Relaxed structures from a DFT study of N at the coincidence interface of Mo(110) with Ta-terminated WC-type TaN(0001)

They can include metastable forms and reference structures, such as a clean host or a free molecule. Learned potentials proposed many of the starting structures, and made any amorphous part.

A periodic cell (Mo90N43Ta56), relaxed in r2SCAN with the first 43 atoms held:
189
Lattice="0 7.7175 0 -13.6428 0 0 -0.8689 -1.413 24.5561" pbc="T T T"
Mo -1.758 2.197 0.004
N -2.921 0.584 20.647
N -0.978 2.755 20.648
N -3.889 3.339 20.65
N -1.952 5.534 20.647
N -7.773 -1.166 20.66
N -10.701 -0.664 20.681
N -13.643 -0.034 20.654
N -5.828 1.098 20.654
N -8.746 1.564 20.668
N -11.68 2.104 20.679
N -6.8 3.826 20.656
N -9.723 4.302 20.677
N -12.662 4.89 20.669
N -4.857 6.083 20.653
Ta -3.247 -0.994 22.13
Ta -6.16 -0.54 22.134
Ta -9.056 -0.163 22.14
Ta -11.999 0.39 22.127
Ta -1.297 1.133 22.113
Ta -4.219 1.757 22.135
Ta -7.124 2.152 22.134
Ta -10.029 2.562 22.143
Ta -12.984 3.204 22.12
Ta -2.275 3.939 22.121
Ta -5.192 4.478 22.135
Ta -8.088 4.849 22.136
Ta -11.01 5.319 22.138
Ta -13.963 6.031 22.116
Mo -5.319 0.777 24.472
Mo -13.533 0.854 24.507
Mo -8.064 0.914 24.455
Mo -10.793 0.975 24.521
Mo -3.522 3.332 24.538
Mo -14.448 3.413 24.513
Mo -6.231 3.389 24.458
Mo -11.696 3.512 24.545
Mo -8.98 3.528 24.464
Mo -4.416 5.9 24.501
Mo -12.614 6.034 24.532
Mo -7.147 6.01 24.453
Mo -1.721 5.962 24.546
Mo -9.89 6.125 24.488
Mo -8.088 0.991 2.14
Mo -5.371 0.962 2.131
Mo -6.276 3.546 2.127
Mo -7.182 6.13 2.129
Mo -4.466 6.098 2.148
Mo -2.645 0.944 2.175
Mo -13.55 0.963 2.211
Mo -10.823 0.995 2.176
Mo -3.557 3.52 2.162
Mo -0.815 3.525 2.198
Mo -11.737 3.56 2.195
Mo -8.996 3.567 2.152
Mo -12.645 6.121 2.211
Mo -9.907 6.142 2.165
Mo -1.728 6.091 2.185
Mo -12.628 2.24 4.402
Mo -9.894 2.248 4.389
Mo -7.172 2.243 4.37
Mo -4.452 2.232 4.374
Mo -1.725 2.235 4.399
Mo -13.542 4.813 4.404
Mo -10.802 4.817 4.396
Mo -8.078 4.821 4.375
Mo -5.36 4.81 4.369
Mo -2.634 4.802 4.39
Mo -11.712 7.387 4.4
Mo -8.988 7.395 4.381
Mo -6.267 7.383 4.371
Mo -3.54 7.372 4.38
Mo -0.814 7.383 4.405
Mo -13.524 0.934 6.621
Mo -10.796 0.94 6.623
Mo -8.062 0.932 6.618
Mo -5.335 0.917 6.609
Mo -2.622 0.93 6.617
Mo -11.703 3.513 6.621
Mo -8.97 3.509 6.617
Mo -6.248 3.501 6.618
Mo -3.529 3.497 6.613
Mo -0.798 3.508 6.622
Mo -12.611 6.082 6.627
Mo -9.885 6.087 6.621
Mo -7.155 6.082 6.615
Mo -4.438 6.068 6.617
Mo -1.711 6.077 6.621
Mo -11.698 -0.354 8.846
Mo -3.52 -0.395 8.84
Mo -0.784 -0.371 8.818
Mo -12.618 2.225 8.833
Mo -9.867 2.207 8.829
Mo -7.101 2.17 8.82
Mo -4.424 2.179 8.844
Mo -1.691 2.191 8.824
Mo -13.515 4.781 8.827
Mo -10.773 4.798 8.831
Mo -8.044 4.789 8.841
Mo -5.328 4.752 8.849
Mo -2.605 4.756 8.837
Mo -8.954 -0.354 8.853
Mo -6.235 -0.386 8.864
Mo -8.801 3.408 10.918
Mo -2.625 0.823 11.022
Mo -10.786 0.994 11.037
Mo -3.514 3.366 11.046
Mo -1.722 6.012 11.044
Mo -5.317 0.801 11.102
Mo -13.516 0.926 11.079
Mo -8.05 0.894 11.1
Mo -6.203 3.409 11.106
Mo -0.795 3.46 11.072
Mo -11.648 3.565 11.07
Mo -4.417 5.935 11.079
Mo -7.134 6.025 11.105
Mo -12.633 6.096 11.059
Mo -9.895 6.137 11.1
N -9.947 4.341 12.258
Ta -6.192 -0.526 13.445
Ta -4.247 1.784 13.45
Ta -7.149 2.17 13.443
Ta -8.166 4.864 13.443
Ta -9.08 -0.117 13.453
Ta -12.032 0.457 13.47
Ta -1.332 1.174 13.475
Ta -10.079 2.634 13.479
Ta -13.04 3.253 13.486
Ta -2.306 3.979 13.471
Ta -5.219 4.497 13.452
Ta -14.003 6.08 13.484
Ta -3.278 6.755 13.459
Ta -11.1 5.417 13.552
N -10.737 -0.62 14.939
N -13.669 0.006 14.942
N -2.946 0.612 14.943
N -5.856 1.12 14.925
N -8.781 1.594 14.922
N -11.701 2.144 14.931
N -3.914 3.364 14.938
N -6.836 3.853 14.919
N -1.977 5.564 14.948
N -4.883 6.104 14.933
N -7.802 6.567 14.923
N -1.004 2.788 14.952
N -9.767 4.345 14.971
N -12.702 4.932 14.959
Ta -6.184 -0.555 16.347
Ta -7.159 2.186 16.346
Ta -5.213 4.422 16.348
Ta -9.105 -0.049 16.352
Ta -12.031 0.512 16.362
Ta -1.315 1.112 16.359
Ta -4.239 1.675 16.35
Ta -10.081 2.7 16.366
Ta -13.006 3.282 16.365
Ta -2.291 3.878 16.358
Ta -8.131 4.926 16.355
Ta -11.06 5.464 16.385
Ta -13.985 6.059 16.364
Ta -3.265 6.64 16.354
N -10.721 -0.601 17.809
N -13.65 -0.017 17.801
N -2.932 0.565 17.795
N -5.851 1.095 17.791
N -8.771 1.604 17.799
N -11.698 2.158 17.807
N -0.981 2.753 17.8
N -3.906 3.32 17.794
N -6.823 3.836 17.793
N -9.745 4.354 17.809
N -12.677 4.926 17.81
N -1.958 5.521 17.799
N -4.878 6.068 17.793
N -7.797 6.578 17.796
Ta -3.251 -1.092 19.237
Ta -6.169 -0.566 19.238
Ta -9.09 -0.064 19.246
Ta -12.017 0.493 19.247
Ta -1.302 1.095 19.237
Ta -4.224 1.662 19.237
Ta -7.142 2.172 19.239
Ta -12.993 3.265 19.245
Ta -2.277 3.864 19.237
Ta -5.197 4.409 19.237
Ta -8.116 4.911 19.243
Ta -13.969 6.04 19.241
Ta -10.066 2.685 19.251
Ta -11.042 5.443 19.254

A periodic cell (Mo90N43Ta56), relaxed in r2SCAN with the first 43 atoms held:
189
Lattice="0 7.7175 0 -13.6428 0 0 -0.8689 -1.413 24.5561" pbc="T T T"
Mo -1.758 2.197 0.004
N -2.921 0.584 20.647
N -0.978 2.755 20.648
N -3.889 3.339 20.65
N -1.952 5.534 20.647
N -7.773 -1.166 20.66
N -10.701 -0.664 20.681
N -13.643 -0.034 20.654
N -5.828 1.098 20.654
N -8.746 1.564 20.668
N -11.68 2.104 20.679
N -6.8 3.826 20.656
N -9.723 4.302 20.677
N -12.662 4.89 20.669
N -4.857 6.083 20.653
Ta -3.247 -0.994 22.13
Ta -6.16 -0.54 22.134
Ta -9.056 -0.163 22.14
Ta -11.999 0.39 22.127
Ta -1.297 1.133 22.113
Ta -4.219 1.757 22.135
Ta -7.124 2.152 22.134
Ta -10.029 2.562 22.143
Ta -12.984 3.204 22.12
Ta -2.275 3.939 22.121
Ta -5.192 4.478 22.135
Ta -8.088 4.849 22.136
Ta -11.01 5.319 22.138
Ta -13.963 6.031 22.116
Mo -5.319 0.777 24.472
Mo -13.533 0.854 24.507
Mo -8.064 0.914 24.455
Mo -10.793 0.975 24.521
Mo -3.522 3.332 24.538
Mo -14.448 3.413 24.513
Mo -6.231 3.389 24.458
Mo -11.696 3.512 24.545
Mo -8.98 3.528 24.464
Mo -4.416 5.9 24.501
Mo -12.614 6.034 24.532
Mo -7.147 6.01 24.453
Mo -1.721 5.962 24.546
Mo -9.89 6.125 24.488
Mo -8.108 1.004 2.142
Mo -5.39 0.975 2.137
Mo -6.297 3.559 2.131
Mo -7.202 6.142 2.135
Mo -4.485 6.111 2.15
Mo -13.571 0.975 2.216
Mo -10.842 1.007 2.18
Mo -2.665 0.957 2.178
Mo -3.578 3.532 2.167
Mo -0.834 3.537 2.202
Mo -11.756 3.572 2.199
Mo -9.014 3.58 2.157
Mo -12.664 6.133 2.214
Mo -1.749 6.103 2.189
Mo -9.928 6.154 2.167
Mo -12.665 2.264 4.408
Mo -9.935 2.273 4.396
Mo -7.216 2.272 4.38
Mo -4.495 2.256 4.381
Mo -1.765 2.257 4.404
Mo -13.581 4.835 4.41
Mo -10.84 4.842 4.402
Mo -8.122 4.847 4.381
Mo -5.403 4.833 4.379
Mo -2.674 4.825 4.396
Mo -11.751 7.411 4.406
Mo -9.027 7.421 4.39
Mo -6.312 7.411 4.376
Mo -3.584 7.399 4.39
Mo -0.851 7.406 4.409
Mo -13.584 0.969 6.629
Mo -10.852 0.98 6.637
Mo -8.135 0.978 6.632
Mo -5.412 0.964 6.627
Mo -2.678 0.964 6.617
Mo -11.758 3.548 6.635
Mo -6.321 3.539 6.625
Mo -3.59 3.533 6.618
Mo -0.855 3.538 6.63
Mo -9.036 3.55 6.638
Mo -12.665 6.115 6.632
Mo -9.945 6.126 6.638
Mo -7.224 6.116 6.633
Mo -4.503 6.109 6.619
Mo -1.768 6.112 6.625
Mo -6.339 -0.321 8.848
Mo -3.585 -0.346 8.842
Mo -0.852 -0.34 8.825
Mo -4.509 2.213 8.833
Mo -1.768 2.228 8.841
Mo -12.679 2.26 8.845
Mo -13.598 4.828 8.833
Mo -5.411 4.794 8.848
Mo -2.681 4.794 8.828
Mo -11.765 -0.302 8.857
Mo -9.037 -0.3 8.877
Mo -9.941 2.273 8.876
Mo -7.229 2.252 8.878
Mo -10.845 4.844 8.864
Mo -8.135 4.838 8.879
Mo -2.683 0.867 11.036
Mo -12.662 6.135 11.04
Mo -4.614 6.092 10.992
Mo -13.592 0.913 11.086
Mo -5.384 0.904 11.089
Mo -8.118 1.001 11.12
Mo -10.849 1.074 11.083
Mo -3.584 3.445 11.06
Mo -0.811 3.443 11.086
Mo -6.306 3.478 11.102
Mo -11.741 3.617 11.056
Mo -9.031 3.611 11.121
Mo -1.819 5.966 11.116
Mo -7.225 6.107 11.113
Mo -9.943 6.217 11.106
N -3.423 5.09 12.334
Ta -5.234 4.508 13.427
Ta -6.178 -0.49 13.451
Ta -9.059 -0.129 13.454
Ta -11.976 0.368 13.466
Ta -1.276 1.107 13.492
Ta -4.23 1.8 13.454
Ta -7.14 2.191 13.455
Ta -10.028 2.579 13.451
Ta -12.949 3.169 13.48
Ta -2.161 3.867 13.495
Ta -8.099 4.89 13.453
Ta -10.997 5.318 13.451
Ta -13.927 6.01 13.472
Ta -3.269 6.839 13.47
N -10.691 -0.659 14.919
N -13.627 -0.045 14.941
N -5.829 1.125 14.938
N -8.743 1.58 14.932
N -11.663 2.095 14.922
N -3.879 3.353 14.948
N -6.789 3.849 14.929
N -9.717 4.314 14.925
N -12.644 4.881 14.921
N -1.941 5.527 14.939
N -4.858 6.106 14.927
N -7.771 6.573 14.933
N -2.91 0.599 14.967
N -0.95 2.743 14.969
Ta -6.158 -0.559 16.349
Ta -5.183 4.415 16.344
Ta -9.077 -0.062 16.352
Ta -11.999 0.482 16.355
Ta -1.28 1.086 16.367
Ta -4.211 1.668 16.355
Ta -7.131 2.179 16.352
Ta -10.05 2.684 16.352
Ta -12.969 3.253 16.36
Ta -2.258 3.858 16.361
Ta -8.102 4.916 16.351
Ta -11.025 5.437 16.351
Ta -13.951 6.028 16.353
Ta -3.234 6.623 16.351
N -10.701 -0.621 17.799
N -13.627 -0.038 17.799
N -2.912 0.554 17.798
N -5.832 1.089 17.796
N -8.752 1.595 17.799
N -11.675 2.141 17.801
N -0.958 2.736 17.801
N -3.886 3.314 17.794
N -6.803 3.831 17.794
N -9.726 4.343 17.799
N -12.652 4.91 17.798
N -1.937 5.507 17.794
N -4.857 6.061 17.791
N -7.777 6.57 17.797
Ta -3.24 -1.098 19.235
Ta -6.159 -0.57 19.238
Ta -9.081 -0.069 19.244
Ta -12.005 0.483 19.243
Ta -1.289 1.087 19.238
Ta -4.214 1.658 19.238
Ta -7.132 2.169 19.24
Ta -10.055 2.679 19.246
Ta -12.979 3.256 19.242
Ta -2.265 3.857 19.236
Ta -5.187 4.406 19.236
Ta -8.106 4.907 19.241
Ta -11.03 5.436 19.245
Ta -13.956 6.031 19.238

A periodic cell (Mo89N43Ta56), relaxed in r2SCAN with the first 43 atoms held:
188
Lattice="0 7.7175 0 -13.6428 0 0 -0.8689 -1.413 24.5561" pbc="T T T"
Mo -1.758 2.197 0.004
N -2.921 0.584 20.647
N -0.978 2.755 20.648
N -3.889 3.339 20.65
N -1.952 5.534 20.647
N -7.773 -1.166 20.66
N -10.701 -0.664 20.681
N -13.643 -0.034 20.654
N -5.828 1.098 20.654
N -8.746 1.564 20.668
N -11.68 2.104 20.679
N -6.8 3.826 20.656
N -9.723 4.302 20.677
N -12.662 4.89 20.669
N -4.857 6.083 20.653
Ta -3.247 -0.994 22.13
Ta -6.16 -0.54 22.134
Ta -9.056 -0.163 22.14
Ta -11.999 0.39 22.127
Ta -1.297 1.133 22.113
Ta -4.219 1.757 22.135
Ta -7.124 2.152 22.134
Ta -10.029 2.562 22.143
Ta -12.984 3.204 22.12
Ta -2.275 3.939 22.121
Ta -5.192 4.478 22.135
Ta -8.088 4.849 22.136
Ta -11.01 5.319 22.138
Ta -13.963 6.031 22.116
Mo -5.319 0.777 24.472
Mo -13.533 0.854 24.507
Mo -8.064 0.914 24.455
Mo -10.793 0.975 24.521
Mo -3.522 3.332 24.538
Mo -14.448 3.413 24.513
Mo -6.231 3.389 24.458
Mo -11.696 3.512 24.545
Mo -8.98 3.528 24.464
Mo -4.416 5.9 24.501
Mo -12.614 6.034 24.532
Mo -7.147 6.01 24.453
Mo -1.721 5.962 24.546
Mo -9.89 6.125 24.488
Mo -8.09 0.986 2.145
Mo -5.373 0.959 2.139
Mo -6.278 3.543 2.133
Mo -7.185 6.125 2.137
Mo -2.647 0.943 2.184
Mo -13.551 0.958 2.219
Mo -10.825 0.987 2.184
Mo -3.56 3.518 2.168
Mo -0.816 3.521 2.206
Mo -11.738 3.555 2.203
Mo -8.996 3.561 2.157
Mo -12.646 6.116 2.217
Mo -9.909 6.135 2.169
Mo -4.468 6.096 2.154
Mo -1.731 6.086 2.191
Mo -12.629 2.229 4.415
Mo -9.895 2.239 4.396
Mo -7.178 2.235 4.387
Mo -4.459 2.228 4.392
Mo -1.729 2.227 4.409
Mo -13.546 4.802 4.415
Mo -10.805 4.805 4.404
Mo -8.081 4.812 4.392
Mo -5.366 4.802 4.383
Mo -2.638 4.795 4.403
Mo -11.711 7.373 4.413
Mo -8.987 7.387 4.398
Mo -6.271 7.379 4.38
Mo -3.546 7.366 4.392
Mo -0.816 7.374 4.416
Mo -13.526 0.924 6.635
Mo -10.792 0.929 6.634
Mo -8.065 0.923 6.634
Mo -5.351 0.909 6.63
Mo -2.627 0.915 6.63
Mo -11.693 3.501 6.641
Mo -8.979 3.503 6.636
Mo -6.263 3.482 6.645
Mo -3.539 3.482 6.631
Mo -0.796 3.494 6.638
Mo -12.607 6.066 6.64
Mo -9.877 6.079 6.647
Mo -7.161 6.061 6.638
Mo -4.455 6.055 6.638
Mo -1.717 6.064 6.633
Mo -0.78 -0.388 8.832
Mo -9.844 2.195 8.843
Mo -1.695 2.171 8.84
Mo -2.609 4.737 8.843
Mo -13.516 4.761 8.834
Mo -11.691 -0.365 8.853
Mo -8.957 -0.387 8.869
Mo -6.268 -0.387 8.903
Mo -3.531 -0.411 8.852
Mo -12.591 2.191 8.858
Mo -7.15 2.187 8.867
Mo -4.446 2.16 8.86
Mo -5.34 4.743 8.87
Mo -10.773 4.774 8.871
Mo -8.05 4.763 8.886
Mo -2.645 0.803 11.022
Mo -3.526 3.355 11.047
Mo -1.722 5.991 11.037
Mo -5.34 0.782 11.112
Mo -13.49 0.875 11.084
Mo -10.602 0.975 11.084
Mo -6.235 3.387 11.097
Mo -0.797 3.433 11.072
Mo -11.667 3.513 11.059
Mo -8.939 3.457 11.117
Mo -4.435 5.914 11.089
Mo -7.155 6.023 11.114
Mo -12.582 6.06 11.074
Mo -9.838 6.116 11.059
N -8.918 1.634 12.184
Ta -9.076 -0.055 13.411
Ta -4.267 1.774 13.439
Ta -7.22 2.156 13.393
Ta -5.224 4.484 13.446
Ta -8.118 4.901 13.446
Ta -6.18 -0.534 13.457
Ta -12.036 0.484 13.463
Ta -1.332 1.178 13.466
Ta -10.122 2.685 13.543
Ta -13.032 3.282 13.482
Ta -2.307 3.975 13.465
Ta -11.051 5.41 13.46
Ta -13.994 6.094 13.472
Ta -3.268 6.75 13.457
N -10.719 -0.604 14.908
N -13.662 0.012 14.936
N -2.943 0.609 14.936
N -5.862 1.127 14.912
N -8.794 1.612 14.941
N -11.725 2.162 14.95
N -1.003 2.792 14.944
N -3.915 3.358 14.93
N -6.835 3.839 14.915
N -9.758 4.361 14.94
N -12.686 4.947 14.93
N -1.972 5.566 14.94
N -4.88 6.1 14.932
N -7.81 6.584 14.915
Ta -6.185 -0.551 16.343
Ta -9.104 -0.043 16.344
Ta -4.239 1.675 16.343
Ta -7.156 2.187 16.337
Ta -5.212 4.42 16.343
Ta -8.13 4.931 16.343
Ta -3.264 6.639 16.35
Ta -12.028 0.518 16.354
Ta -1.314 1.114 16.353
Ta -10.085 2.716 16.374
Ta -13.008 3.292 16.36
Ta -2.291 3.88 16.352
Ta -11.053 5.476 16.353
Ta -13.98 6.063 16.355
N -10.72 -0.598 17.799
N -13.648 -0.014 17.796
N -2.931 0.566 17.791
N -5.851 1.097 17.787
N -8.769 1.608 17.797
N -11.7 2.164 17.806
N -0.982 2.755 17.796
N -3.905 3.319 17.79
N -6.824 3.837 17.789
N -9.746 4.365 17.804
N -12.673 4.934 17.799
N -1.956 5.522 17.794
N -4.878 6.069 17.789
N -7.798 6.581 17.791
Ta -3.25 -1.092 19.235
Ta -6.169 -0.566 19.235
Ta -9.09 -0.061 19.242
Ta -12.016 0.495 19.243
Ta -1.301 1.097 19.234
Ta -4.224 1.662 19.234
Ta -7.142 2.173 19.236
Ta -12.992 3.268 19.242
Ta -2.276 3.864 19.234
Ta -5.197 4.41 19.235
Ta -8.116 4.913 19.239
Ta -11.041 5.447 19.246
Ta -13.968 6.042 19.237
Ta -10.066 2.688 19.25

A periodic cell (Mo90N43Ta56), relaxed in r2SCAN with the first 43 atoms held:
189
Lattice="0 7.7175 0 -13.6428 0 0 -0.8689 -1.413 24.5561" pbc="T T T"
Mo -1.758 2.197 0.004
N -2.921 0.584 20.647
N -0.978 2.755 20.648
N -3.889 3.339 20.65
N -1.952 5.534 20.647
N -7.773 -1.166 20.66
N -10.701 -0.664 20.681
N -13.643 -0.034 20.654
N -5.828 1.098 20.654
N -8.746 1.564 20.668
N -11.68 2.104 20.679
N -6.8 3.826 20.656
N -9.723 4.302 20.677
N -12.662 4.89 20.669
N -4.857 6.083 20.653
Ta -3.247 -0.994 22.13
Ta -6.16 -0.54 22.134
Ta -9.056 -0.163 22.14
Ta -11.999 0.39 22.127
Ta -1.297 1.133 22.113
Ta -4.219 1.757 22.135
Ta -7.124 2.152 22.134
Ta -10.029 2.562 22.143
Ta -12.984 3.204 22.12
Ta -2.275 3.939 22.121
Ta -5.192 4.478 22.135
Ta -8.088 4.849 22.136
Ta -11.01 5.319 22.138
Ta -13.963 6.031 22.116
Mo -5.319 0.777 24.472
Mo -13.533 0.854 24.507
Mo -8.064 0.914 24.455
Mo -10.793 0.975 24.521
Mo -3.522 3.332 24.538
Mo -14.448 3.413 24.513
Mo -6.231 3.389 24.458
Mo -11.696 3.512 24.545
Mo -8.98 3.528 24.464
Mo -4.416 5.9 24.501
Mo -12.614 6.034 24.532
Mo -7.147 6.01 24.453
Mo -1.721 5.962 24.546
Mo -9.89 6.125 24.488
Mo -8.104 0.991 2.144
Mo -5.388 0.962 2.137
Mo -6.293 3.545 2.132
Mo -7.199 6.129 2.133
Mo -2.662 0.943 2.18
Mo -13.566 0.961 2.215
Mo -10.839 0.992 2.181
Mo -3.574 3.519 2.166
Mo -0.832 3.523 2.203
Mo -11.751 3.557 2.198
Mo -9.012 3.567 2.156
Mo -12.662 6.118 2.215
Mo -9.923 6.14 2.167
Mo -4.482 6.099 2.151
Mo -1.746 6.089 2.188
Mo -12.657 2.236 4.408
Mo -9.925 2.247 4.397
Mo -7.209 2.245 4.378
Mo -4.487 2.23 4.383
Mo -1.757 2.23 4.404
Mo -13.571 4.807 4.408
Mo -10.833 4.815 4.403
Mo -8.112 4.821 4.384
Mo -5.398 4.808 4.378
Mo -2.668 4.8 4.399
Mo -11.742 7.383 4.405
Mo -9.02 7.394 4.391
Mo -6.303 7.387 4.38
Mo -3.578 7.372 4.389
Mo -0.845 7.378 4.408
Mo -13.571 0.926 6.63
Mo -10.837 0.938 6.637
Mo -8.117 0.936 6.637
Mo -5.404 0.924 6.624
Mo -2.67 0.919 6.618
Mo -11.744 3.506 6.634
Mo -9.025 3.512 6.637
Mo -6.306 3.501 6.635
Mo -3.583 3.495 6.62
Mo -0.844 3.5 6.625
Mo -12.658 6.075 6.629
Mo -9.93 6.086 6.638
Mo -7.215 6.08 6.634
Mo -4.493 6.066 6.627
Mo -1.755 6.068 6.618
Mo -3.586 -0.42 8.826
Mo -0.842 -0.395 8.832
Mo -12.67 2.212 8.837
Mo -4.486 2.162 8.847
Mo -1.754 2.169 8.823
Mo -2.658 4.741 8.844
Mo -13.573 4.758 8.829
Mo -11.749 -0.36 8.853
Mo -9.019 -0.351 8.882
Mo -6.308 -0.38 8.876
Mo -9.919 2.221 8.868
Mo -7.212 2.208 8.881
Mo -10.835 4.794 8.862
Mo -8.115 4.79 8.882
Mo -5.413 4.762 8.851
Mo -2.66 0.797 11.043
Mo -3.675 3.436 10.997
Mo -11.732 3.532 11.034
Mo -1.754 5.955 11.047
Mo -13.513 0.816 11.08
Mo -5.382 0.821 11.094
Mo -10.818 1.003 11.073
Mo -8.102 0.955 11.125
Mo -0.884 3.322 11.13
Mo -6.292 3.446 11.11
Mo -9.013 3.569 11.117
Mo -12.656 6.02 11.069
Mo -4.46 5.967 11.079
Mo -7.189 6.059 11.121
Mo -9.924 6.158 11.1
N -2.481 2.392 12.338
Ta -4.284 1.795 13.426
Ta -10.034 2.584 13.449
Ta -6.184 -0.514 13.455
Ta -9.068 -0.14 13.453
Ta -11.986 0.403 13.476
Ta -1.213 1.122 13.482
Ta -7.143 2.185 13.454
Ta -12.962 3.234 13.469
Ta -2.317 4.11 13.487
Ta -5.221 4.521 13.452
Ta -8.102 4.878 13.456
Ta -11.008 5.336 13.459
Ta -13.957 6.064 13.488
Ta -3.275 6.791 13.457
N -10.698 -0.65 14.921
N -5.829 1.125 14.931
N -8.753 1.584 14.929
N -11.679 2.126 14.917
N -0.981 2.779 14.937
N -3.898 3.377 14.931
N -6.81 3.85 14.935
N -9.726 4.322 14.922
N -12.66 4.914 14.932
N -4.868 6.118 14.94
N -7.78 6.572 14.936
N -13.632 -0.008 14.96
N -2.919 0.618 14.951
N -1.946 5.579 14.976
Ta -4.218 1.68 16.344
Ta -6.167 -0.552 16.353
Ta -9.084 -0.054 16.353
Ta -12.004 0.501 16.358
Ta -1.292 1.11 16.357
Ta -7.137 2.184 16.351
Ta -10.06 2.694 16.351
Ta -12.985 3.275 16.351
Ta -2.268 3.879 16.355
Ta -5.194 4.426 16.35
Ta -8.112 4.921 16.353
Ta -11.034 5.451 16.354
Ta -13.956 6.053 16.365
Ta -3.246 6.646 16.357
N -10.707 -0.612 17.801
N -13.632 -0.022 17.801
N -2.918 0.569 17.794
N -5.835 1.096 17.794
N -8.758 1.602 17.798
N -11.683 2.154 17.799
N -0.967 2.752 17.794
N -3.89 3.32 17.791
N -6.809 3.835 17.796
N -9.733 4.349 17.8
N -12.658 4.921 17.8
N -1.942 5.521 17.799
N -4.864 6.07 17.796
N -7.784 6.575 17.798
Ta -3.243 -1.092 19.237
Ta -6.162 -0.566 19.239
Ta -9.084 -0.066 19.244
Ta -12.008 0.49 19.244
Ta -1.293 1.095 19.235
Ta -4.217 1.663 19.235
Ta -7.135 2.172 19.239
Ta -10.059 2.683 19.246
Ta -12.984 3.262 19.24
Ta -2.269 3.863 19.235
Ta -5.189 4.409 19.238
Ta -8.11 4.91 19.242
Ta -11.034 5.441 19.246
Ta -13.96 6.038 19.24
